Sc3HfTiN4 (C2/m)

This crystal was derived from Sc3Zr2N4 (R-3m; itself a constructed crystal) by replacing Zr by Hf, then replacing 50% of the Hf by Ti in an ordered pattern.

Method
We optimised the atoms and lattice with plane-wave r2SCAN, keeping the symmetry. For comparison we relaxed it with the hybrid HSE06 and PBEsol.

Computing times, on virtual CPUs of a shared AMD EPYC server
Method | k-points | One run
r2SCAN | 10×6×10 | 2.4 min on 4 CPUs
PBEsol | 10×6×10 | 2.5 min on 2 CPUs
r2SCAN+SOC | 10×6×10 | 3.5 min on 12 CPUs
HSE06 | 10×6×10 | 2 min on 16 CPUs
One run is the wall time to compute the 18-atom cell from scratch, at fixed geometry with those k-points, plus any analysis of its bands, orbitals and charges, which differs between methods.

HSE06 tends to make a metal's bands too wide and its moments too large, so a GGA is often nearer to measurement. The density of states is a broadened average over interpolated bands, and can be 20% or more from the value at the Fermi level itself.

Structure
The crystal is monoclinic (C2/m). Its primitive cell in fractional coordinates:
a, b, c = 3.154, 5.454, 13.106 Å; α, β, γ = 93.95°, 83.09°, 90°
N 0.8525 0.0461 0.2951
N 0.3534 0.5535 0.2933
N 0.1475 0.9539 0.7049
N 0.6466 0.4465 0.7067
N 0.5507 0.152 0.8985
N 0.0501 0.6477 0.8998
N 0.4493 0.848 0.1015
N 0.9499 0.3523 0.1002
Sc 0 0 0
Sc 0.5 0.5 0
Sc 0.6944 0.1044 0.6112
Sc 0.1943 0.5976 0.6113
Sc 0.3056 0.8956 0.3888
Sc 0.8057 0.4024 0.3887
Ti 0.8999 0.7011 0.2002
Ti 0.1001 0.2989 0.7998
Hf 0.4013 0.1996 0.1975
Hf 0.5987 0.8004 0.8025

Stability
At 0 K, the machine-learned potential MACE-MPA-0 finds no imaginary vibration in a supercell of 72 atoms. Its r2SCAN energy of mixing from Sc3Hf2N4 and Sc3Ti2N4 in the R-3m structure is +5 meV/atom.

Properties
Property | r2SCAN | HSE06 | PBEsol
Formation energy (eV/atom) | −1.858 | −1.756 | −1.809
Volume per atom (Å³) | 12.41 | 12.31 | 12.14
Density of states within 0.4 eV of E_F (states/eV per atom) | 0.35 | 0.26 | 0.36

It has no band gap in r2SCAN, and the states at the Fermi level are mainly Sc d and Ti d. It has none in HSE06 either.